Relaxed point defects in BaSr3O4 (Pm-3m)

Each is one defect in a periodic cell, named by the atoms that it adds and removes. Nearby atoms may have rearranged, and its site needn't be the most stable one. Unless it was free, the lattice is the bulk crystal's, which may come from another functional.

C in place of one O atom (Ba16CO63Sr48, charge -1, atomic moments summing to 0.5 μB), relaxed in r2SCAN:
128
Lattice="10.5434 10.5434 0 10.5434 0 -10.5434 0 10.5434 -10.5434" pbc="T T T"
Sr 10.543 7.924 -18.454
O 10.48 10.511 -18.452
Sr 13.18 10.587 -18.451
C 13.179 13.18 -18.454
Sr 13.178 15.773 -18.452
O 15.876 15.848 -18.453
Sr 15.813 18.435 -18.453
O 18.45 18.452 -18.451
Sr 7.906 7.908 -15.814
O 10.539 7.913 -15.814
Sr 13.179 7.924 -15.817
O 7.903 10.534 -15.814
O 13.178 10.508 -15.751
Ba 10.552 10.563 -15.826
Ba 15.803 10.566 -15.828
Ba 10.555 15.794 -15.828
Ba 15.804 15.795 -15.826
O 18.454 15.825 -15.814
Sr 13.179 18.435 -15.817
O 15.819 18.446 -15.814
O 10.454 13.179 -15.727
Sr 13.179 13.179 -15.741
O 15.904 13.181 -15.726
O 13.18 15.854 -15.749
Sr 7.907 5.278 -13.182
O 10.537 5.282 -13.183
Sr 5.273 7.908 -13.182
O 7.907 7.908 -13.18
Sr 10.54 7.907 -13.181
O 13.178 7.908 -13.182
O 5.277 10.534 -13.183
Sr 7.906 10.539 -13.182
O 10.538 10.535 -13.177
Sr 13.179 10.531 -13.165
O 15.82 10.534 -13.178
O 7.907 13.18 -13.181
Sr 10.53 13.179 -13.17
Sr 15.828 13.18 -13.17
O 18.45 13.18 -13.181
Sr 21.073 13.18 -13.19
O 10.537 15.825 -13.178
Sr 13.179 15.828 -13.165
O 15.819 15.824 -13.178
O 13.178 18.451 -13.181
O 13.179 13.18 -13.128
O 10.453 2.635 -10.635
O 7.905 5.281 -10.552
O 13.179 5.308 -10.61
O 5.275 7.914 -10.551
O 10.539 7.902 -10.551
O 2.635 10.505 -10.612
O 7.909 10.535 -10.552
O 18.447 10.534 -10.551
O 5.36 13.181 -10.634
Sr 7.917 13.179 -10.558
Sr 18.44 13.18 -10.558
O 7.91 15.824 -10.55
Ba 10.553 0.02 -10.535
Ba 5.269 5.277 -10.543
Ba 10.554 5.251 -10.533
Sr 2.636 7.923 -10.546
Sr 7.906 7.907 -10.546
Sr 13.178 7.891 -10.546
O 15.818 7.903 -10.55
Ba 10.545 10.539 -10.542
O 13.178 10.534 -10.535
Ba 15.811 10.54 -10.542
Ba 5.26 10.565 -10.533
O 10.549 13.179 -10.538
Sr 13.178 13.179 -10.541
O 15.807 13.18 -10.538
Ba 5.261 15.796 -10.536
Ba 10.546 15.82 -10.543
O 13.179 15.823 -10.534
O 10.538 18.457 -10.55
O 7.853 2.639 -7.909
Sr 10.465 2.635 -7.908
Sr 2.635 5.284 -7.909
O 5.26 5.279 -7.909
Sr 7.892 5.286 -7.91
O 10.472 5.314 -7.909
O 2.636 7.915 -7.91
Sr 5.272 7.923 -7.91
O 7.907 7.909 -7.908
Sr 10.541 7.892 -7.911
O 13.178 7.902 -7.91
O 5.342 10.502 -7.909
Sr 7.922 10.531 -7.911
O 10.554 10.537 -7.909
Sr 13.179 10.533 -7.909
O 15.807 10.533 -7.909
Sr 18.435 10.533 -7.91
Sr 5.349 13.18 -7.909
O 7.961 13.178 -7.909
Sr 10.549 13.18 -7.909
O 13.179 13.18 -7.911
Sr 15.808 13.179 -7.909
Sr 7.922 15.828 -7.91
O 10.55 15.826 -7.909
O 5.264 2.636 -5.28
Sr 7.897 2.636 -5.26
Ba 0.002 5.275 -5.276
O 2.636 5.281 -5.282
Ba 5.269 5.277 -5.276
O 7.905 5.281 -5.268
O 5.275 7.914 -5.269
Sr 7.907 7.908 -5.27
O 10.539 7.902 -5.27
O 7.909 10.535 -5.269
Ba 10.545 10.539 -5.276
O 13.178 10.536 -5.283
Ba 15.811 10.54 -5.276
Sr 7.918 13.179 -5.26
O 10.55 13.179 -5.28
Sr 13.178 13.18 -5.282
O 2.635 2.636 -2.694
Sr 2.635 5.285 -2.651
Sr 13.179 10.531 -2.651
Sr 5.284 2.636 -2.647
O 5.276 5.281 -2.64
Sr 7.907 5.278 -2.64
Sr 5.273 7.909 -2.64
O 7.906 7.908 -2.636
Sr 10.54 7.908 -2.64
Sr 7.907 10.539 -2.64
O 10.537 10.535 -2.64
Sr 2.635 2.636 -0.082
Sr 7.907 7.908 -0.003
